Relaxed crystal structures

BiSiTe3 (R-3), relaxed in r2SCAN+rVV10:
{"group": "R-3", "cell": {"a": 7.302, "c": 21.84}, "sites": [["Bi", "6c", 0, 0, 0.3329], ["Si", "6c", 0, 0, 0.0529], ["Te", "18f", 0.002, 0.3272, 0.091]]}

BiSnTe3 (R-3), relaxed in r2SCAN+rVV10:
{"group": "R-3", "cell": {"a": 7.501, "c": 22.01}, "sites": [["Bi", "6c", 0, 0, 0.3338], ["Sn", "6c", 0, 0, 0.0623], ["Te", "18f", -0.0045, 0.3551, 0.0941]]}

PbBiTe3 (R-3), relaxed in r2SCAN+rVV10:
{"group": "R-3", "cell": {"a": 7.612, "c": 21.663}, "sites": [["Bi", "6c", 0, 0, 0.3337], ["Pb", "6c", 0, 0, 0.0666], ["Te", "18f", -0.0058, 0.3662, 0.0955]]}

BiSnTe3 (P-31m), relaxed in r2SCAN+rVV10:
{"group": "P-31m", "cell": {"a": 7.504, "c": 7.409}, "sites": [["Bi", "2c", "1/3", "2/3", 0], ["Sn", "2e", 0, 0, 0.1845], ["Te", "6k", 0.3563, 0, 0.2796]]}

BiInTe3 (R-3m), relaxed in r2SCAN+rVV10:
{"group": "R-3m", "cell": {"a": 4.315, "c": 61.159}, "sites": [["Te", "3a", 0, 0, 0], ["Bi", "6c", 0, 0, 0.7007], ["Te", "6c", 0, 0, 0.396], ["Te", "6c", 0, 0, 0.1108], ["In", "6c", 0, 0, 0.8015], ["Te", "3b", 0, 0, 0.5]]}

BiGeTe3 (P-31c), relaxed in r2SCAN+rVV10:
{"group": "P-31c", "cell": {"a": 7.362, "c": 14.449}, "sites": [["Bi", "2a", 0, 0, 0.25], ["Bi", "2d", "2/3", "1/3", 0.25], ["Ge", "4f", "1/3", "2/3", 0.3334], ["Te", "12i", 0.6682, 0.6666, 0.3891]]}

BiGeTe3 (R3m), relaxed in r2SCAN+rVV10:
{"group": "R3m", "cell": {"a": 4.172, "c": 30.666}, "sites": [["Te", "3a", 0, 0, 0], ["Bi", "3a", 0, 0, 0.4013], ["Te", "3a", 0, 0, 0.7957], ["Ge", "3a", 0, 0, 0.604], ["Te", "3a", 0, 0, 0.2225]]}
